Relaxed point defects in CuAl2AsSe2 (I-4m2)

Each is one defect in a periodic cell, named by the atoms that it adds and removes. Nearby atoms may have rearranged, and its site needn't be the most stable one. Unless it was free, the lattice is the bulk crystal's, which may come from another functional.

One Se vacancy (Al18As9Cu9Se17, charge +2), loosely relaxed in r2SCAN:
53
Lattice="11.8633 0 0 0 11.8633 0 5.9317 5.9317 8.4533" pbc="T T T"
Cu 3.898 0.022 0.014
Cu 7.921 0.027 0.023
Cu 3.898 3.86 0.016
Cu 7.921 3.86 0.022
Cu 11.848 7.887 0.009
Se 5.933 3.898 1.345
Se 1.967 3.947 1.379
Se 9.897 3.943 1.371
Se 2.005 7.916 1.403
Se 9.869 7.92 1.398
Se 1.969 11.888 1.385
Se 5.933 11.929 1.351
Se 9.9 11.893 1.373
Al 1.977 1.986 2.806
Al 9.899 1.986 2.803
Al 1.964 5.908 2.77
Al 9.912 5.906 2.757
Al 1.964 9.919 2.769
Al 9.912 9.925 2.759
Al 5.939 13.845 2.839
Al 5.936 5.449 3.1
Al 5.933 10.401 3.124
As 3.92 5.948 4.24
As 7.957 5.948 4.228
As 11.864 5.927 4.201
As 3.915 9.883 4.242
As 7.956 9.879 4.228
As 11.865 9.878 4.202
As 3.946 13.846 4.249
As 7.928 13.846 4.246
As 11.868 13.84 4.23
Al 11.871 3.953 5.623
Al 11.87 7.903 5.616
Al 11.865 11.858 5.617
Al 3.993 7.917 5.685
Al 7.888 7.915 5.68
Al 7.938 11.873 5.683
Al 15.802 11.877 5.693
Al 7.937 15.821 5.685
Al 15.808 15.82 5.689
Se 9.9 7.895 7.033
Se 13.846 7.897 7.034
Se 5.944 7.912 7.085
Se 9.924 11.782 7.075
Se 13.809 11.778 7.074
Se 5.943 11.866 7.066
Se 5.944 15.821 7.067
Se 9.923 15.867 7.085
Se 13.822 15.876 7.084
Cu 14.304 13.813 8.044
Cu 9.413 13.811 8.052
Cu 17.776 9.883 8.439
Cu 17.78 17.764 8.443

One Se vacancy (Al18As9Cu9Se17, charge -2), loosely relaxed in r2SCAN:
53
Lattice="11.8633 0 0 0 11.8633 0 5.9317 5.9317 8.4533" pbc="T T T"
Cu 11.785 7.88 0.035
Cu 4.772 7.848 1.217
Cu 7.112 7.817 1.203
Se 5.931 3.769 1.305
Se 1.994 11.879 1.346
Se 5.932 11.928 1.299
Se 1.991 3.945 1.352
Se 9.865 3.949 1.366
Se 2.208 7.934 1.364
Se 9.675 7.94 1.408
Se 9.862 11.879 1.363
Al 5.963 5.957 2.34
Al 5.947 9.746 2.441
Al 1.998 1.975 2.784
Al 9.875 1.977 2.798
Al 2.046 5.934 2.768
Al 9.841 5.93 2.794
Al 2.043 9.915 2.804
Al 9.844 9.927 2.837
Al 5.935 13.769 2.789
As 4.066 5.909 4.102
As 7.821 5.911 4.132
As 11.881 5.957 4.141
As 4.043 9.938 4.161
As 7.83 9.932 4.182
As 11.882 9.924 4.199
As 3.961 13.825 4.227
As 7.903 13.825 4.236
As 11.872 13.842 4.2
Al 3.998 7.911 5.507
Al 7.887 7.912 5.531
Al 3.947 3.987 5.605
Al 7.93 3.976 5.627
Al 11.881 3.993 5.606
Al 11.879 7.925 5.588
Al 15.767 11.843 5.683
Al 7.949 11.851 5.687
Al 11.87 11.885 5.706
Se 13.894 7.917 6.947
Se 5.939 7.894 7.007
Se 9.869 7.917 6.953
Se 9.923 15.785 7.016
Se 13.84 15.789 7.009
Se 5.933 11.868 7.088
Se 9.913 11.964 7.13
Se 13.813 11.973 7.146
Se 5.936 15.806 7.054
Cu 9.868 5.914 8.346
Cu 13.803 5.909 8.341
Cu 13.804 9.88 8.35
Cu 17.764 9.835 8.431
Cu 9.872 9.878 8.359
Cu 17.761 17.772 8.435

One Se vacancy (Al18As9Cu9Se17, charge -1, atomic moments summing to 0.5 μB), loosely relaxed in r2SCAN:
53
Lattice="11.8633 0 0 0 11.8633 0 5.9317 5.9317 8.4533" pbc="T T T"
Cu 11.76 7.885 0.004
Cu 4.746 7.869 1.14
Cu 7.123 7.843 1.184
Se 5.932 3.854 1.309
Se 1.994 3.951 1.345
Se 1.995 11.876 1.343
Se 5.932 11.894 1.298
Se 9.865 3.948 1.356
Se 2.201 7.929 1.352
Se 9.683 7.929 1.395
Se 9.865 11.875 1.354
Al 5.949 5.987 2.485
Al 5.939 9.767 2.529
Al 1.993 1.977 2.773
Al 9.882 1.976 2.784
Al 2.028 5.931 2.763
Al 9.86 5.917 2.786
Al 2.028 9.912 2.79
Al 9.856 9.924 2.814
Al 5.936 13.795 2.769
As 4.035 5.922 4.129
As 7.851 5.916 4.149
As 11.88 5.951 4.151
As 4.025 9.914 4.169
As 7.849 9.907 4.181
As 11.877 9.911 4.187
As 3.964 13.83 4.208
As 7.904 13.829 4.216
As 11.871 13.843 4.189
Al 3.953 3.97 5.612
Al 7.928 3.955 5.636
Al 11.882 3.981 5.609
Al 3.986 7.91 5.551
Al 7.898 7.906 5.565
Al 11.88 7.921 5.593
Al 7.935 11.865 5.671
Al 11.874 11.882 5.674
Al 15.792 11.86 5.664
Se 5.94 7.897 7.016
Se 9.882 7.913 6.975
Se 13.88 7.913 6.975
Se 9.925 15.767 7.035
Se 13.842 15.774 7.015
Se 5.935 11.865 7.078
Se 9.918 11.957 7.106
Se 13.825 11.958 7.101
Se 5.937 15.809 7.054
Cu 9.864 5.901 8.347
Cu 13.808 5.895 8.342
Cu 13.806 9.889 8.347
Cu 17.766 9.836 8.435
Cu 9.868 9.884 8.353
Cu 17.766 17.774 8.437

One Se vacancy (Al18As9Cu9Se17, charge -3, atomic moments summing to 0.4 μB), loosely relaxed in r2SCAN:
53
Lattice="11.8633 0 0 0 11.8633 0 5.9317 5.9317 8.4533" pbc="T T T"
Cu 11.769 7.87 0.046
Cu 7.091 7.844 0.876
Se 5.937 3.815 1.334
Cu 4.735 7.836 1.253
Se 5.929 11.932 1.318
Se 1.995 3.938 1.368
Se 9.888 3.951 1.368
Se 2.185 7.928 1.367
Se 9.751 7.937 1.409
Se 1.987 11.881 1.369
Se 9.873 11.882 1.372
Al 5.95 6.064 2.313
Al 6.002 9.64 2.343
Al 9.872 1.981 2.807
Al 2.087 5.938 2.782
Al 9.877 5.938 2.798
Al 2.081 9.899 2.825
Al 9.879 9.913 2.838
Al 2.003 13.837 2.819
Al 5.902 13.789 2.792
As 4.085 5.87 4.131
As 7.823 5.926 4.094
As 4.113 9.922 4.123
As 7.838 9.915 4.143
As 11.908 5.947 4.158
As 11.908 9.94 4.218
As 7.885 13.825 4.228
As 11.862 13.839 4.225
As 3.951 13.811 4.271
Al 4.015 7.906 5.468
Al 7.91 7.913 5.51
Al 7.897 3.993 5.599
Al 11.865 3.992 5.639
Al 11.9 7.929 5.592
Al 15.744 3.98 5.654
Al 7.916 11.83 5.661
Al 15.69 11.784 5.694
Al 11.87 11.889 5.752
Se 13.919 7.928 6.948
Se 5.96 7.89 6.986
Se 9.886 7.921 6.957
Se 9.875 15.811 7.005
Se 5.913 11.867 7.065
Se 9.873 11.952 7.112
Se 13.779 15.749 7.102
Se 5.921 15.793 7.054
Se 13.761 12.044 7.258
Cu 9.872 5.921 8.372
Cu 13.799 5.929 8.353
Cu 5.92 9.838 8.409
Cu 9.887 9.881 8.377
Cu 13.805 9.887 8.363
Cu 17.77 17.771 8.423

One As vacancy (Al18As8Cu9Se18, charge -3), loosely relaxed in r2SCAN:
53
Lattice="11.8633 0 0 0 11.8633 0 5.9317 5.9317 8.4533" pbc="T T T"
Cu 3.949 3.898 0.02
Cu 11.811 3.992 0.032
Cu 11.874 11.792 0.041
Se 1.986 4.038 1.369
Se 5.97 3.975 1.383
Se 5.943 7.923 1.372
Se 9.909 7.85 1.427
Se 1.967 7.978 1.427
Se 9.865 11.792 1.355
Se 5.914 11.885 1.391
Se 1.97 11.954 1.44
Se 9.941 3.846 1.499
Al 5.961 5.948 2.801
Al 9.97 5.85 2.823
Al 13.819 5.966 2.803
Al 5.928 9.899 2.795
Al 9.929 9.861 2.8
Al 13.771 9.982 2.819
Al 5.942 13.86 2.852
Al 13.279 2.171 2.996
Al 10.518 13.475 3.087
As 8.055 13.806 4.137
As 3.832 13.877 4.145
As 7.942 5.919 4.229
As 3.976 5.951 4.225
As 3.941 9.919 4.219
As 7.907 9.881 4.222
As 11.903 5.81 4.297
As 11.832 10.028 4.308
Al 11.503 12.484 5.361
Al 12.057 15.255 5.445
Al 3.972 7.938 5.647
Al 11.885 7.916 5.595
Al 7.886 11.903 5.646
Al 15.737 11.947 5.623
Al 8.007 15.746 5.626
Al 3.989 15.791 5.643
Al 7.924 7.905 5.654
Se 13.732 11.916 6.946
Se 5.874 11.886 7.018
Se 6.002 15.807 7.017
Se 9.98 15.807 7.004
Se 5.947 7.919 7.076
Se 9.911 7.89 7.057
Se 13.862 7.946 7.065
Se 9.816 11.84 7.091
Se 13.924 15.823 7.076
Cu 13.786 5.921 8.426
Cu 13.909 9.955 8.449
Cu 9.817 13.849 8.405
Cu 13.878 13.786 8.415
Cu 17.781 13.826 8.449
Cu 9.809 17.714 8.451

One As vacancy (Al18As8Cu9Se18, charge +1), relaxed in r2SCAN:
53
Lattice="11.8633 0 0 0 11.8633 0 5.9317 5.9317 8.4533" pbc="T T T"
Cu 3.954 0.009 0.004
Cu 7.918 3.959 0.001
Cu 3.909 7.884 0.023
Cu 7.894 7.884 0.024
Cu 7.89 11.835 0.003
Se 1.955 3.947 1.393
Se 9.917 3.947 1.388
Se 5.935 3.972 1.374
Se 1.956 7.909 1.396
Se 5.926 7.92 1.389
Se 9.896 7.917 1.39
Se 1.953 11.869 1.395
Se 5.936 11.864 1.385
Se 9.92 11.885 1.395
Al 5.938 1.987 2.772
Al 13.783 1.967 2.803
Al 1.993 5.932 2.8
Al 5.937 5.944 2.797
Al 9.881 5.94 2.792
Al 1.988 9.885 2.802
Al 5.94 9.885 2.806
Al 9.889 9.889 2.797
Al 9.998 13.841 2.843
As 3.961 5.936 4.224
As 7.912 5.936 4.219
As 11.866 5.906 4.21
As 3.962 9.886 4.226
As 7.914 9.887 4.224
As 11.868 9.918 4.219
As 3.92 13.839 4.23
As 7.952 13.846 4.219
Al 3.959 3.963 5.64
Al 7.915 3.961 5.64
Al 3.969 7.913 5.65
Al 7.911 7.913 5.642
Al 7.916 11.868 5.642
Al 11.873 11.951 5.601
Al 11.876 7.916 5.675
Al 3.967 11.859 5.65
Al 11.858 15.807 5.669
Se 9.912 11.897 7.044
Se 5.937 15.793 7.044
Se 5.945 7.9 7.057
Se 9.891 7.914 7.062
Se 13.86 7.911 7.074
Se 5.946 11.872 7.051
Se 13.838 11.889 7.057
Se 9.894 15.797 7.059
Se 13.839 15.795 7.059
Cu 5.914 9.872 8.422
Cu 9.855 9.87 8.444
Cu 17.767 13.811 8.448
Cu 5.91 17.744 8.421

One As vacancy (Al18As8Cu9Se18, charge -1), loosely relaxed in r2SCAN:
53
Lattice="11.8633 0 0 0 11.8633 0 5.9317 5.9317 8.4533" pbc="T T T"
Cu 3.958 3.915 0.008
Cu 3.864 7.883 0.057
Cu 7.96 7.893 0.069
Se 1.968 3.976 1.337
Se 1.985 11.813 1.298
Se 9.903 11.84 1.335
Se 5.951 3.96 1.4
Se 9.933 3.964 1.356
Se 5.934 7.917 1.404
Se 5.946 11.882 1.405
Se 1.916 7.902 1.476
Se 9.948 7.914 1.477
Al 10.483 1.938 2.706
Al 13.333 1.929 2.657
Al 5.937 5.936 2.814
Al 9.94 5.888 2.836
Al 13.787 5.877 2.836
Al 5.936 9.894 2.812
Al 9.947 9.934 2.835
Al 13.788 9.928 2.825
Al 5.952 13.85 2.838
As 3.743 13.836 4.109
As 8.158 13.841 4.111
As 3.944 5.918 4.223
As 7.923 5.922 4.227
As 3.944 9.898 4.221
As 7.923 9.897 4.222
As 11.857 5.718 4.334
As 11.867 10.131 4.335
Al 3.96 7.911 5.632
Al 7.917 7.913 5.637
Al 11.877 7.926 5.611
Al 7.957 11.921 5.61
Al 15.779 11.918 5.607
Al 7.953 15.764 5.62
Al 15.765 15.763 5.612
Al 11.826 12.459 5.737
Al 11.818 15.309 5.791
Se 5.939 7.91 7.045
Se 9.907 7.922 7.041
Se 13.85 7.929 7.048
Se 5.938 11.923 6.97
Se 5.927 15.755 6.97
Se 9.864 11.88 7.108
Se 13.854 11.907 7.084
Se 9.836 15.821 7.147
Se 13.865 15.804 7.113
Cu 13.801 5.933 8.436
Cu 9.919 5.962 8.448
Cu 5.922 9.936 8.379
Cu 13.845 9.891 8.45
Cu 5.909 17.702 8.39
Cu 17.773 13.817 8.45

One As vacancy (Al18As8Cu9Se18, charge -2, atomic moments summing to 0.4 μB), loosely relaxed in r2SCAN:
53
Lattice="11.8633 0 0 0 11.8633 0 5.9317 5.9317 8.4533" pbc="T T T"
Cu 3.967 3.927 0
Cu 3.876 7.891 0.011
Cu 7.943 7.865 0.002
Se 1.987 3.998 1.345
Se 1.989 11.863 1.346
Se 5.97 3.972 1.389
Se 1.938 7.923 1.445
Se 5.936 7.919 1.39
Se 9.914 7.863 1.443
Se 9.9 11.825 1.374
Se 5.942 11.89 1.404
Se 9.954 3.865 1.472
Al 5.957 1.999 2.849
Al 13.36 1.999 2.786
Al 5.953 5.942 2.81
Al 9.954 5.856 2.831
Al 13.805 5.91 2.819
Al 5.93 9.897 2.805
Al 9.932 9.881 2.81
Al 13.777 9.939 2.813
Al 10.554 13.611 2.991
As 8.1 13.819 4.143
As 3.796 13.858 4.126
As 3.96 5.937 4.224
As 7.935 5.913 4.234
As 3.937 9.91 4.213
As 7.912 9.887 4.223
As 11.882 5.769 4.32
As 11.846 10.075 4.303
Al 11.635 12.53 5.452
Al 3.965 7.929 5.638
Al 7.922 7.907 5.642
Al 11.887 7.932 5.597
Al 7.907 11.907 5.637
Al 15.744 11.93 5.614
Al 7.965 15.752 5.632
Al 15.797 15.781 5.628
Al 11.888 15.335 5.66
Se 9.916 7.917 7.042
Se 5.888 11.891 7.002
Se 13.752 11.928 6.972
Se 5.949 15.776 7
Se 5.943 7.912 7.057
Se 13.859 7.947 7.059
Se 9.851 11.876 7.071
Se 9.889 15.826 7.1
Se 13.886 15.825 7.102
Cu 9.89 5.932 8.449
Cu 13.815 5.942 8.446
Cu 17.755 9.921 8.444
Cu 17.767 13.812 8.45
Cu 17.78 17.715 8.435
Cu 13.897 9.941 8.451

One As vacancy (Al18As8Cu9Se18, charge -4, atomic moments summing to 0.4 μB), loosely relaxed in r2SCAN:
53
Lattice="11.8633 0 0 0 11.8633 0 5.9317 5.9317 8.4533" pbc="T T T"
Cu 3.9 3.93 0.015
Cu 11.833 3.985 0.061
Cu 11.845 11.799 0.082
Se 1.977 3.977 1.422
Se 5.945 3.967 1.389
Se 1.992 7.948 1.411
Se 5.947 7.92 1.363
Se 9.902 7.911 1.411
Se 5.917 11.875 1.39
Se 9.856 11.878 1.414
Se 9.905 3.918 1.466
Se 1.972 11.926 1.451
Al 5.944 5.946 2.798
Al 9.961 5.902 2.799
Al 13.799 5.934 2.792
Al 5.938 9.892 2.797
Al 9.947 9.917 2.797
Al 13.787 9.95 2.806
Al 5.935 13.851 2.867
Al 10.509 13.663 3.194
Al 13.221 13.909 3.161
As 8.031 13.832 4.147
As 3.959 5.934 4.223
As 7.931 5.93 4.219
As 3.954 9.906 4.227
As 7.922 9.898 4.223
As 3.855 13.854 4.162
As 11.88 5.83 4.284
As 11.858 10.006 4.3
Al 11.689 12.482 5.253
Al 11.935 15.195 5.286
Al 3.97 7.92 5.648
Al 7.918 7.914 5.649
Al 11.875 7.91 5.579
Al 15.79 11.936 5.647
Al 7.977 15.762 5.639
Al 7.944 11.923 5.65
Al 15.822 15.774 5.654
Se 9.904 11.832 7.032
Se 5.936 11.877 7.034
Se 13.804 11.88 6.978
Se 5.973 15.831 7.034
Se 9.952 15.811 6.995
Se 13.865 15.816 7.025
Se 5.945 7.922 7.082
Se 9.9 7.893 7.056
Se 13.855 7.921 7.058
Cu 9.824 13.821 8.363
Cu 13.873 13.808 8.384
Cu 17.789 13.833 8.449
Cu 9.793 17.7 8.45
Cu 13.817 17.739 8.433
Cu 13.887 9.931 8.45

One Cu vacancy (Al18As9Cu8Se18, charge -1), relaxed in r2SCAN:
53
Lattice="11.8633 0 0 0 11.8633 0 5.9317 5.9317 8.4533" pbc="T T T"
Cu 3.916 3.921 0.001
Cu 3.918 7.892 0.001
Cu 7.891 7.893 -0.001
Cu 3.884 11.842 0.056
Cu 7.945 11.842 0.058
Se 1.961 3.952 1.392
Se 5.927 3.958 1.389
Se 9.893 3.952 1.385
Se 1.964 7.92 1.396
Se 5.929 7.926 1.391
Se 9.894 7.92 1.388
Se 1.922 11.869 1.406
Se 5.937 11.882 1.382
Se 9.974 11.869 1.363
Al 5.937 1.98 2.813
Al 1.976 5.931 2.797
Al 5.931 5.939 2.802
Al 9.884 5.931 2.792
Al 1.987 9.923 2.797
Al 5.938 9.91 2.802
Al 9.897 9.931 2.776
Al 1.989 13.814 2.802
Al 9.892 13.805 2.782
As 3.95 5.935 4.22
As 7.91 5.936 4.218
As 11.857 5.928 4.226
As 3.96 9.894 4.227
As 7.922 9.892 4.214
As 11.866 9.882 4.233
As 11.865 13.846 4.235
As 3.96 13.857 4.238
As 7.918 13.854 4.227
Al 7.911 11.87 5.639
Al 11.868 11.865 5.649
Al 3.988 7.921 5.655
Al 7.879 7.923 5.652
Al 11.861 7.909 5.655
Al 3.975 11.873 5.65
Al 3.994 15.831 5.678
Al 7.873 15.827 5.673
Al 11.861 15.819 5.661
Se 5.934 7.857 7.047
Se 9.881 7.898 7.061
Se 13.849 7.899 7.057
Se 5.949 11.872 7.069
Se 9.888 11.861 7.064
Se 13.854 11.862 7.061
Se 9.884 15.829 7.07
Se 13.847 15.829 7.067
Se 5.934 15.908 7.088
Cu 5.9 9.82 8.397
Cu 5.902 13.88 8.394
Cu 13.82 9.852 8.452

One Al vacancy (Al17As9Cu9Se18, charge -3), relaxed in r2SCAN:
53
Lattice="11.8633 0 0 0 11.8633 0 5.9317 5.9317 8.4533" pbc="T T T"
Cu 11.854 3.943 0.018
Cu 11.853 7.877 0.029
Cu 11.834 11.837 0.046
Se 5.934 3.95 1.348
Se 5.932 7.914 1.346
Se 2.001 3.962 1.398
Se 9.882 3.961 1.397
Se 1.999 7.948 1.408
Se 9.883 7.95 1.408
Se 1.973 11.873 1.434
Se 5.922 11.864 1.387
Se 9.866 11.874 1.424
Al 5.924 1.996 2.808
Al 5.94 5.932 2.753
Al 1.959 5.952 2.78
Al 9.922 5.953 2.782
Al 5.928 9.864 2.807
Al 10.017 9.891 2.896
Al 13.702 9.889 2.909
Al 10.005 13.871 2.868
Al 13.716 13.871 2.878
As 3.961 5.936 4.208
As 7.915 5.938 4.205
As 11.869 5.951 4.247
As 3.94 9.918 4.221
As 7.921 9.916 4.21
As 3.933 13.811 4.217
As 7.922 13.818 4.203
As 11.851 10.134 4.408
As 11.854 13.649 4.35
Al 11.867 8.035 5.545
Al 11.862 15.721 5.529
Al 7.927 7.94 5.63
Al 15.814 7.938 5.632
Al 3.95 15.796 5.625
Al 7.923 15.798 5.624
Al 7.989 11.87 5.735
Al 15.787 11.865 5.754
Se 9.902 7.892 7.039
Se 13.837 7.89 7.036
Se 9.945 11.846 6.971
Se 13.864 11.843 7.027
Se 9.899 15.814 7.029
Se 13.833 15.806 7.023
Se 5.941 7.905 7.056
Se 5.966 11.868 7.064
Se 5.939 15.825 7.051
Cu 9.817 9.927 8.358
Cu 13.854 9.906 8.389
Cu 9.816 13.731 8.37
Cu 13.847 13.747 8.398
Cu 13.82 17.749 8.437
Cu 9.828 17.755 8.445

One Al vacancy (Al17As9Cu9Se18, charge -2, atomic moments summing to 0.8 μB), relaxed in r2SCAN:
53
Lattice="11.8633 0 0 0 11.8633 0 5.9317 5.9317 8.4533" pbc="T T T"
Cu 11.859 3.944 0.012
Cu 11.858 7.881 0.032
Cu 11.832 11.839 0.039
Se 5.937 3.961 1.347
Se 5.938 7.917 1.34
Se 1.991 3.954 1.4
Se 9.897 3.955 1.403
Se 2 7.936 1.404
Se 9.893 7.948 1.415
Se 1.971 11.862 1.419
Se 5.919 11.865 1.379
Se 9.862 11.862 1.411
Al 5.92 1.986 2.8
Al 1.958 5.947 2.786
Al 5.937 5.944 2.761
Al 9.911 5.954 2.797
Al 5.925 9.866 2.803
Al 10.014 9.892 2.899
Al 13.704 9.881 2.896
Al 9.962 13.83 2.865
Al 13.74 13.841 2.863
As 3.957 5.934 4.209
As 7.908 5.935 4.214
As 3.935 9.917 4.212
As 7.918 9.915 4.205
As 3.936 13.815 4.218
As 7.904 13.818 4.213
As 11.865 5.939 4.254
As 11.851 13.667 4.333
As 11.859 10.141 4.402
Al 11.858 8.036 5.544
Al 3.959 7.939 5.625
Al 7.911 7.941 5.626
Al 11.857 15.723 5.571
Al 3.953 15.801 5.629
Al 7.909 15.799 5.631
Al 7.978 11.86 5.73
Al 15.808 11.863 5.733
Se 9.894 7.907 7.036
Se 13.836 7.909 7.029
Se 9.965 11.85 6.951
Se 9.886 15.812 7.047
Se 13.838 15.814 7.042
Se 5.936 7.904 7.058
Se 5.966 11.87 7.072
Se 13.884 11.852 7.051
Se 5.932 15.823 7.058
Cu 9.818 9.936 8.364
Cu 13.876 9.907 8.41
Cu 9.82 13.719 8.359
Cu 13.879 13.757 8.398
Cu 9.83 17.769 8.439
Cu 13.815 17.772 8.433

One interstitial Se atom (Al18As9Cu9Se19, charge -2), relaxed in r2SCAN:
55
Lattice="11.8633 0 0 0 11.8633 0 5.9317 5.9317 8.4533" pbc="T T T"
Cu 3.88 0.03 0.029
Cu 7.881 4.044 0.013
Cu 3.803 7.768 0.004
Cu 0.035 11.894 0.049
Cu 7.89 0.296 0.092
Cu 3.899 3.909 0.078
Cu 11.841 3.903 0.065
Cu 7.902 7.488 0.26
Se 7.968 9.82 0.729
Se 9.862 3.941 1.422
Se 5.943 3.951 1.412
Se 5.762 7.643 1.393
Se 10.054 7.614 1.422
Se 5.827 12.108 1.422
Se 1.961 3.966 1.49
Se 1.955 7.855 1.493
Se 1.981 11.892 1.483
Se 10.002 12.134 1.459
Al 6.23 9.853 2.462
Al 9.661 9.856 2.49
Al 5.922 2.057 2.883
Al 9.91 2.068 2.911
Al 9.865 5.842 2.873
Al 5.958 5.862 2.854
Al 13.863 9.87 2.865
Al 13.843 13.866 2.909
Al 13.833 5.892 3.001
As 4.131 9.869 4.041
As 11.742 9.87 4.068
As 7.931 9.835 4.245
As 4.065 5.927 4.269
As 7.905 5.882 4.318
As 11.75 5.946 4.292
As 3.979 13.839 4.31
As 7.905 13.849 4.315
As 11.854 13.841 4.325
Al 4.014 7.978 5.574
Al 11.848 7.982 5.603
Al 4.003 11.764 5.569
Al 7.921 11.793 5.639
Al 11.839 11.774 5.586
Al 7.925 7.915 5.678
Al 4.054 15.811 5.683
Al 11.738 15.819 5.681
Al 7.895 15.796 5.78
Se 13.823 4.656 6.297
Se 13.877 8.087 6.982
Se 5.947 11.784 7.039
Se 9.889 11.789 7.05
Se 13.857 11.877 6.957
Se 5.945 7.919 7.072
Se 9.902 7.928 7.079
Se 5.946 15.799 7.214
Se 9.849 15.787 7.207
Cu 5.999 13.715 8.432

One interstitial Se atom (Al18As9Cu9Se19, charge -1, atomic moments summing to 0.8 μB), loosely relaxed in r2SCAN:
55
Lattice="11.8633 0 0 0 11.8633 0 5.9317 5.9317 8.4533" pbc="T T T"
Cu 3.892 0.028 0.017
Cu 11.871 0.02 0.019
Cu 7.912 0.156 0.032
Cu 3.918 3.909 0.049
Cu 11.845 3.911 0.04
Cu 7.891 4.067 0.014
Cu 7.912 7.422 0.398
Se 7.981 9.738 0.868
Se 9.874 3.943 1.409
Se 1.971 3.965 1.442
Se 5.944 3.952 1.399
Se 5.736 7.662 1.41
Se 1.959 7.893 1.445
Se 1.973 11.891 1.441
Se 5.853 12.074 1.399
Se 9.983 12.097 1.445
Se 10.076 7.628 1.461
Al 6.178 9.86 2.547
Al 9.709 9.866 2.59
Al 1.997 9.891 2.843
Al 5.932 2.053 2.861
Al 9.897 2.067 2.891
Al 9.87 5.82 2.89
Al 5.943 5.852 2.857
Al 13.834 5.922 2.893
Al 13.838 13.863 2.861
As 4.092 9.887 4.076
As 11.778 9.887 4.106
As 4.017 5.947 4.239
As 7.897 5.893 4.31
As 11.8 5.943 4.259
As 7.925 9.844 4.281
As 3.965 13.849 4.271
As 7.902 13.844 4.303
As 11.861 13.851 4.294
Al 4.038 3.972 5.634
Al 3.996 7.976 5.585
Al 11.859 7.968 5.606
Al 3.999 11.803 5.581
Al 11.849 11.809 5.602
Al 11.757 3.971 5.652
Al 7.922 7.909 5.691
Al 7.92 11.809 5.655
Al 7.889 15.8 5.756
Se 13.827 4.579 6.5
Se 13.868 8.083 7.012
Se 5.939 11.801 7.042
Se 9.898 11.801 7.049
Se 13.862 11.912 6.983
Se 5.931 7.918 7.065
Se 9.912 7.92 7.068
Se 5.918 15.801 7.172
Se 9.863 15.803 7.167
Cu 5.981 13.735 8.421
Cu 9.745 13.729 8.422

One interstitial As atom (Al18As10Cu9Se18, charge +1), loosely relaxed in r2SCAN:
55
Lattice="11.8633 0 0 0 11.8633 0 5.9317 5.9317 8.4533" pbc="T T T"
Cu 11.827 0.008 0.012
Cu 3.903 0.135 0.036
Cu 7.905 0.096 0.007
Cu 3.886 3.884 0.028
Cu 7.831 7.974 0.087
As 5.515 8.604 0.586
Se 5.93 3.829 1.322
Se 5.926 12.05 1.35
Se 1.949 3.936 1.387
Se 9.885 3.962 1.387
Se 10 7.912 1.372
Se 1.956 11.899 1.397
Se 9.883 11.902 1.397
Se 2.008 7.907 1.45
Se 6.75 7.42 2.184
Al 5.911 10.012 2.616
Al 9.869 2.001 2.817
Al 13.825 1.988 2.831
Al 2.012 5.87 2.812
Al 9.906 5.909 2.815
Al 2.002 9.941 2.817
Al 9.903 9.917 2.799
Al 5.92 13.854 2.848
Al 5.964 5.415 3.041
As 7.871 9.906 4.137
As 11.899 5.949 4.222
As 4.006 9.881 4.17
As 11.883 9.903 4.218
As 3.936 5.851 4.293
As 3.932 13.829 4.265
As 7.899 13.832 4.253
As 11.84 13.86 4.256
As 8.001 5.81 4.369
Al 11.826 3.983 5.647
Al 4.018 7.913 5.61
Al 7.896 7.926 5.59
Al 11.889 7.932 5.637
Al 3.975 11.827 5.648
Al 7.901 11.82 5.6
Al 11.879 11.872 5.653
Al 7.873 15.728 5.745
Al 15.791 15.756 5.737
Se 5.959 7.903 7.045
Se 13.893 7.945 7.008
Se 9.89 7.952 6.999
Se 5.956 11.832 7.05
Se 9.863 11.757 7.008
Se 13.858 11.898 7.073
Se 5.903 15.811 7.133
Se 9.843 15.973 7.067
Se 13.784 15.881 7.155
Cu 9.446 13.779 8.116
Cu 17.753 9.847 8.436
Cu 13.849 9.879 8.424
Cu 6.022 13.776 8.441

One interstitial As atom (Al18As10Cu9Se18, charge +3), loosely relaxed in r2SCAN:
55
Lattice="11.8633 0 0 0 11.8633 0 5.9317 5.9317 8.4533" pbc="T T T"
Cu 3.919 3.942 0.024
Cu 7.89 3.943 0.04
Cu 11.859 3.919 0.012
As 7.922 9.905 1.239
Se 1.974 3.959 1.389
Se 5.918 3.954 1.365
Se 9.901 3.967 1.359
Se 1.968 7.912 1.424
Se 5.794 7.883 1.37
Se 10.032 7.915 1.378
Se 1.982 11.862 1.415
Se 5.796 11.887 1.359
Se 10.052 11.885 1.38
Al 1.98 2.005 2.798
Al 5.933 2.026 2.805
Al 9.895 2.042 2.807
Al 1.978 5.903 2.807
Al 5.934 5.877 2.807
Al 9.897 5.887 2.808
Al 13.838 9.886 2.824
Al 5.817 9.883 2.884
Al 10.015 9.893 2.905
As 3.958 5.939 4.224
As 7.915 5.942 4.196
As 11.866 5.949 4.225
As 7.911 9.887 4.245
As 3.953 13.814 4.221
As 7.913 13.831 4.192
As 11.869 13.821 4.222
As 3.896 9.882 4.304
As 11.928 9.886 4.324
Al 4.079 3.947 5.58
Al 7.925 3.956 5.596
Al 11.752 3.956 5.579
Al 7.926 7.874 5.661
Al 11.858 7.882 5.7
Al 15.835 7.879 5.685
Al 7.913 11.901 5.658
Al 11.856 11.892 5.695
Al 15.827 11.884 5.691
Se 13.852 15.835 6.93
Se 5.983 15.807 7.041
Se 5.956 7.927 7.062
Se 9.882 7.934 7.084
Se 13.852 7.918 7.11
Se 5.946 11.83 7.065
Se 9.878 11.835 7.07
Se 13.841 11.873 7.115
Se 9.86 15.803 7.054
Cu 6.024 5.923 8.382
Cu 9.758 5.921 8.373
Cu 13.843 5.954 8.435
Cu 6.011 13.804 8.389
Cu 9.753 13.793 8.4
Cu 13.813 13.842 8.43
